Relaxed structures: Fddd RuGa2(010) on P41212 SiO2(101)

2 cells of RuGa2(010) on 1 of SiO2(101), with [101] along [010]; the film is strained by +4.0% and −1.5% in the plane and −0.1% along its normal. The learned potential PET-MAD placed the film on the substrate, for up to three pairs of terminations. DFT then relaxed up to 6 Å on each side of the interface, with the rest of the substrate held and the rest of the film rigid, and the same atoms of each slab alone.

The interface (44 Ga, 40 O, 22 Ru and 20 Si atoms), relaxed in r2SCAN+rVV10:
126
Lattice="4.9536 0 0 0 8.4577 0 0 0 56" pbc="T T F"
O 3.907 5.023 6.895
O 3.921 7.579 8.049
Si 4.208 5.911 8.111
O 0.823 5.942 8.65
O 2.117 0.856 8.861
O 4.556 1.629 8.86
Si 1.109 2.041 8.968
Si 3.637 0.254 9.096
O 1.571 3.469 9.313
O 3.326 5.465 9.472
Si 1.78 5.123 9.604
O 3.789 8.297 10.639
O 1.321 5.317 11.13
Si 3.987 0.318 12.176
O 3.653 1.9 12.178
O 0.569 0.077 12.608
Si 0.964 4.868 12.619
O 4.385 4.381 12.712
O 1.908 3.646 13.085
Si 3.441 3.158 13.178
O 3.046 7.95 13.189
O 1.174 6.131 13.598
Si 1.513 7.708 13.622
O 3.779 2.687 14.683
O 1.302 8.242 15.129
Si 3.989 3.22 16.189
O 3.651 4.797 16.214
O 0.569 2.978 16.623
Si 0.964 7.77 16.634
O 4.385 7.282 16.727
O 1.908 6.547 17.1
O 3.046 2.393 17.204
Si 3.441 6.06 17.193
O 1.174 0.575 17.613
Si 1.513 2.152 17.637
O 3.779 5.588 18.698
O 1.302 2.685 19.144
Si 3.989 6.121 20.204
O 3.651 7.698 20.229
Si 0.964 2.213 20.649
O 0.569 5.88 20.638
O 4.385 1.726 20.742
O 1.908 0.991 21.115
Si 3.441 0.503 21.208
O 3.046 5.295 21.219
O 1.187 3.463 21.613
Si 1.507 5.035 21.658
O 3.862 0.197 22.715
O 1.215 5.423 23.196
Si 4.127 0.238 24.296
O 0.733 8.349 24.547
Si 0.963 4.702 24.639
O 4.422 4.146 24.833
O 3.232 7.444 24.824
O 3.742 1.607 25.045
O 1.976 3.492 24.964
Si 1.732 7.451 25.424
Si 3.431 3.114 25.683
O 1.216 5.942 25.669
O 1.962 8.123 26.889
Ga 0.97 3.213 27.722
Ga 3.472 7.509 27.83
Ru 3.437 3.293 28.187
Ru 0.778 7.481 28.507
Ga 4.553 1.198 28.965
Ga 2.156 5.343 28.994
Ga 4.628 5.387 29.54
Ga 2.09 1.13 29.666
Ru 0.873 3.252 30.342
Ru 3.325 7.483 30.399
Ga 3.356 3.29 30.967
Ga 0.839 7.48 31.031
Ga 4.554 1.153 31.757
Ga 2.097 5.376 31.764
Ru 2.08 1.154 32.377
Ru 4.574 5.38 32.373
Ga 0.849 3.266 33.019
Ga 3.325 7.495 33.019
Ga 3.324 3.264 33.77
Ga 0.847 7.493 33.77
Ru 4.565 1.152 34.412
Ru 2.088 5.381 34.412
Ga 2.09 1.148 35.043
Ga 4.566 5.377 35.043
Ga 0.85 3.262 35.821
Ga 3.327 7.491 35.821
Ru 3.326 3.266 36.451
Ru 0.849 7.495 36.451
Ga 4.564 1.151 37.093
Ga 2.087 5.38 37.093
Ga 2.086 1.15 37.844
Ga 4.562 5.379 37.844
Ru 0.85 3.267 38.486
Ru 3.327 7.495 38.486
Ga 3.328 3.262 39.117
Ga 0.851 7.491 39.117
Ga 4.565 1.148 39.895
Ga 2.088 5.376 39.895
Ru 2.087 1.152 40.525
Ru 4.564 5.381 40.525
Ga 0.849 3.266 41.166
Ga 3.325 7.495 41.166
Ga 3.324 3.264 41.918
Ga 0.847 7.493 41.918
Ru 4.565 1.152 42.56
Ru 2.088 5.381 42.56
Ga 2.09 1.148 43.191
Ga 4.566 5.377 43.191
Ga 0.85 3.262 43.968
Ga 3.327 7.491 43.968
Ru 3.329 3.268 44.555
Ru 0.852 7.497 44.555
Ga 4.561 1.151 45.244
Ga 2.085 5.38 45.244
Ga 2.085 1.153 45.974
Ga 4.561 5.382 45.974
Ru 0.852 3.269 46.528
Ru 3.328 7.498 46.528
Ga 3.33 3.263 47.371
Ga 0.853 7.492 47.371
Ga 4.57 1.149 48.137
Ga 2.093 5.378 48.137
Ru 2.094 1.153 48.46
Ru 4.571 5.382 48.46
Ga 0.852 3.266 49.172
Ga 3.328 7.495 49.172

The strained slab of Fddd RuGa2(010) alone (44 Ga and 22 Ru atoms), relaxed in r2SCAN+rVV10:
66
Lattice="4.9536 0 0 0 8.4577 0 0 0 34.56" pbc="T T F"
Ga 0.835 3.312 6.548
Ga 3.312 7.541 6.548
Ru 3.311 3.313 7.208
Ru 0.835 7.542 7.208
Ga 4.55 1.199 7.789
Ga 2.073 5.428 7.789
Ga 2.073 1.199 8.349
Ga 4.55 5.428 8.349
Ru 0.835 3.314 9.204
Ru 3.312 7.543 9.204
Ga 3.312 3.313 9.77
Ga 0.835 7.542 9.77
Ga 4.55 1.198 10.562
Ga 2.073 5.427 10.562
Ru 2.073 1.2 11.169
Ru 4.55 5.429 11.169
Ga 0.833 3.314 11.812
Ga 3.31 7.542 11.812
Ga 3.309 3.312 12.564
Ga 0.832 7.541 12.564
Ru 4.55 1.2 13.205
Ru 2.073 5.429 13.205
Ga 2.074 1.195 13.836
Ga 4.551 5.424 13.836
Ga 0.835 3.31 14.614
Ga 3.312 7.538 14.614
Ru 3.311 3.314 15.244
Ru 0.834 7.543 15.244
Ga 4.548 1.199 15.886
Ga 2.072 5.428 15.886
Ga 2.07 1.198 16.637
Ga 4.547 5.427 16.637
Ru 0.834 3.314 17.279
Ru 3.311 7.543 17.279
Ga 3.313 3.31 17.91
Ga 0.836 7.539 17.91
Ga 4.55 1.195 18.688
Ga 2.073 5.424 18.688
Ru 2.072 1.2 19.318
Ru 4.549 5.428 19.318
Ga 0.833 3.314 19.959
Ga 3.31 7.542 19.959
Ga 3.309 3.312 20.711
Ga 0.832 7.541 20.711
Ru 4.55 1.2 21.353
Ru 2.073 5.429 21.353
Ga 2.074 1.195 21.984
Ga 4.551 5.424 21.984
Ga 0.835 3.31 22.762
Ga 3.312 7.538 22.762
Ru 3.314 3.315 23.348
Ru 0.837 7.544 23.348
Ga 4.546 1.198 24.037
Ga 2.069 5.427 24.037
Ga 2.069 1.201 24.767
Ga 4.546 5.43 24.767
Ru 0.836 3.317 25.321
Ru 3.313 7.546 25.321
Ga 3.315 3.311 26.165
Ga 0.838 7.54 26.165
Ga 4.554 1.197 26.93
Ga 2.077 5.426 26.93
Ru 2.079 1.2 27.253
Ru 4.556 5.429 27.253
Ga 0.836 3.313 27.965
Ga 3.313 7.542 27.965
